Relaxed surfaces of RhFe3 (P4/nmm)

Miller indices refer to the conventional cell with roughly a = 2.9 Å, c = 12.3 Å. A slab's termination, or an adsorbate's site, needn't be the most stable one. Unless it was free, the lattice is the bulk crystal's, which may come from another functional.

A (001) slab (6 Fe and 2 Rh atoms, net moment 17.6 μB), relaxed in RPBE:
8
Lattice="2.8765 0 0 0 2.8765 0 0 0 24.6907" pbc="T T F"
Rh 2.157 2.157 7.208
Fe 0.719 0.719 8.705
Fe 2.157 2.157 10.191
Fe 0.719 0.719 11.622
Fe 2.157 2.157 13.069
Fe 0.719 0.719 14.499
Fe 2.157 2.157 15.986
Rh 0.719 0.719 17.482

A (001) slab with N added as an adsorbate (30 Fe, 1 N and 10 Rh atoms, net moment 87 μB), relaxed in RPBE with the first 20 atoms held:
41
Lattice="2.8765 5.753 0 -5.753 2.8765 0 0 0 24.6907" pbc="T T F"
Rh -3.596 2.157 5.958
Rh -0.719 2.157 5.958
Rh -3.596 5.034 5.958
Rh -0.719 5.034 5.958
Rh 2.157 5.034 5.958
Fe -5.034 3.596 7.455
Fe -2.157 3.596 7.455
Fe 0.719 3.596 7.455
Fe -2.157 6.472 7.455
Fe 0.719 6.472 7.455
Fe -3.596 2.157 8.941
Fe -0.719 2.157 8.941
Fe -3.596 5.034 8.941
Fe -0.719 5.034 8.941
Fe 2.157 5.034 8.941
Fe -5.034 3.596 10.372
Fe -2.157 3.596 10.372
Fe 0.719 3.596 10.372
Fe -2.157 6.472 10.372
Fe 0.719 6.472 10.372
Fe -3.596 2.158 11.823
Fe -0.72 2.157 11.823
Fe -3.595 5.035 11.823
Fe -0.718 5.033 11.823
Fe 2.157 5.034 11.825
Fe -5.032 3.603 13.268
Fe -2.157 3.596 13.261
Fe 0.717 3.589 13.268
Fe -2.15 6.47 13.268
Fe 0.712 6.474 13.268
Fe 2.158 5.034 14.709
Fe -3.592 2.169 14.758
Fe -0.731 2.161 14.758
Fe -3.584 5.03 14.758
Fe -0.723 5.022 14.758
Rh -5.031 3.639 16.343
Rh -2.158 3.595 16.267
Rh 0.717 3.552 16.343
Rh -2.113 6.469 16.343
Rh 0.675 6.475 16.343
N 2.157 5.035 16.563

A (001) slab with O added as an adsorbate (30 Fe, 1 O and 10 Rh atoms, net moment 86.2 μB), relaxed in RPBE with the first 20 atoms held:
41
Lattice="2.8765 5.753 0 -5.753 2.8765 0 0 0 24.6907" pbc="T T F"
Rh -3.596 2.157 5.958
Rh -0.719 2.157 5.958
Rh -3.596 5.034 5.958
Rh -0.719 5.034 5.958
Rh 2.157 5.034 5.958
Fe -5.034 3.596 7.455
Fe -2.157 3.596 7.455
Fe 0.719 3.596 7.455
Fe -2.157 6.472 7.455
Fe 0.719 6.472 7.455
Fe -3.596 2.157 8.941
Fe -0.719 2.157 8.941
Fe -3.596 5.034 8.941
Fe -0.719 5.034 8.941
Fe 2.157 5.034 8.941
Fe -5.034 3.596 10.372
Fe -2.157 3.596 10.372
Fe 0.719 3.596 10.372
Fe -2.157 6.472 10.372
Fe 0.719 6.472 10.372
Fe -3.596 2.159 11.818
Fe -0.717 2.157 11.819
Fe -3.598 5.035 11.819
Fe -0.719 5.033 11.818
Fe 2.157 5.034 11.818
Fe -2.157 3.596 13.243
Fe -2.157 6.472 13.243
Fe 0.718 6.472 13.243
Fe -5.034 3.593 13.257
Fe 0.719 3.598 13.257
Fe -3.588 2.159 14.715
Fe -0.724 2.154 14.725
Fe -3.591 5.038 14.725
Fe -0.726 5.032 14.715
Fe 2.157 5.034 14.713
Rh -2.157 3.596 16.207
Rh 0.704 6.423 16.205
Rh -2.143 6.521 16.205
Rh -5.037 3.576 16.302
Rh 0.722 3.615 16.302
O 0.719 2.157 17.564

A (001) slab with O added as an adsorbate (30 Fe, 1 O and 10 Rh atoms, net moment 87.1 μB), relaxed in RPBE with the first 20 atoms held:
41
Lattice="2.8765 5.753 0 -5.753 2.8765 0 0 0 24.6907" pbc="T T F"
Rh -3.596 2.157 5.958
Rh -0.719 2.157 5.958
Rh -3.596 5.034 5.958
Rh -0.719 5.034 5.958
Rh 2.157 5.034 5.958
Fe -5.034 3.596 7.455
Fe -2.157 3.596 7.455
Fe 0.719 3.596 7.455
Fe -2.157 6.472 7.455
Fe 0.719 6.472 7.455
Fe -3.596 2.157 8.941
Fe -0.719 2.157 8.941
Fe -3.596 5.034 8.941
Fe -0.719 5.034 8.941
Fe 2.157 5.034 8.941
Fe -5.034 3.596 10.372
Fe -2.157 3.596 10.372
Fe 0.719 3.596 10.372
Fe -2.157 6.472 10.372
Fe 0.719 6.472 10.372
Fe -3.596 2.157 11.816
Fe -0.72 2.16 11.819
Fe -3.598 5.033 11.819
Fe -0.717 5.035 11.819
Fe 2.159 5.032 11.819
Fe 0.719 3.596 13.247
Fe -5.04 3.6 13.254
Fe -2.153 3.602 13.254
Fe -2.162 6.466 13.254
Fe 0.725 6.468 13.254
Fe -3.596 2.157 14.661
Fe -0.708 2.162 14.751
Fe -3.6 5.046 14.751
Fe -0.715 5.022 14.751
Fe 2.146 5.03 14.751
Rh 0.719 3.596 16.23
Rh -5.034 3.556 16.266
Rh -2.197 3.595 16.266
Rh -2.118 6.473 16.266
Rh 0.719 6.512 16.266
O -3.596 2.157 17.176

A (001) slab (30 Fe and 10 Rh atoms, net moment 87.7 μB), relaxed in RPBE with the first 20 atoms held:
40
Lattice="2.8765 5.753 0 -5.753 2.8765 0 0 0 24.6907" pbc="T T F"
Rh -3.596 2.157 5.958
Rh -0.719 2.157 5.958
Rh -3.596 5.034 5.958
Rh -0.719 5.034 5.958
Rh 2.157 5.034 5.958
Fe -5.034 3.596 7.455
Fe -2.157 3.596 7.455
Fe 0.719 3.596 7.455
Fe -2.157 6.472 7.455
Fe 0.719 6.472 7.455
Fe -3.596 2.157 8.941
Fe -0.719 2.157 8.941
Fe -3.596 5.034 8.941
Fe -0.719 5.034 8.941
Fe 2.157 5.034 8.941
Fe -5.034 3.596 10.372
Fe -2.157 3.596 10.372
Fe 0.719 3.596 10.372
Fe -2.157 6.472 10.372
Fe 0.719 6.472 10.372
Fe -3.595 2.158 11.816
Fe -0.719 2.157 11.817
Fe -3.596 5.034 11.817
Fe -0.72 5.034 11.816
Fe 2.157 5.034 11.816
Fe -5.034 3.596 13.247
Fe -2.157 3.596 13.247
Fe 0.719 3.596 13.247
Fe -2.157 6.472 13.247
Fe 0.719 6.472 13.247
Fe -3.596 2.159 14.733
Fe -0.718 2.158 14.733
Fe -3.597 5.033 14.733
Fe -0.719 5.033 14.733
Fe 2.157 5.034 14.734
Rh -5.035 3.597 16.232
Rh -2.157 3.596 16.231
Rh 0.72 3.594 16.232
Rh -2.158 6.471 16.23
Rh 0.719 6.474 16.23
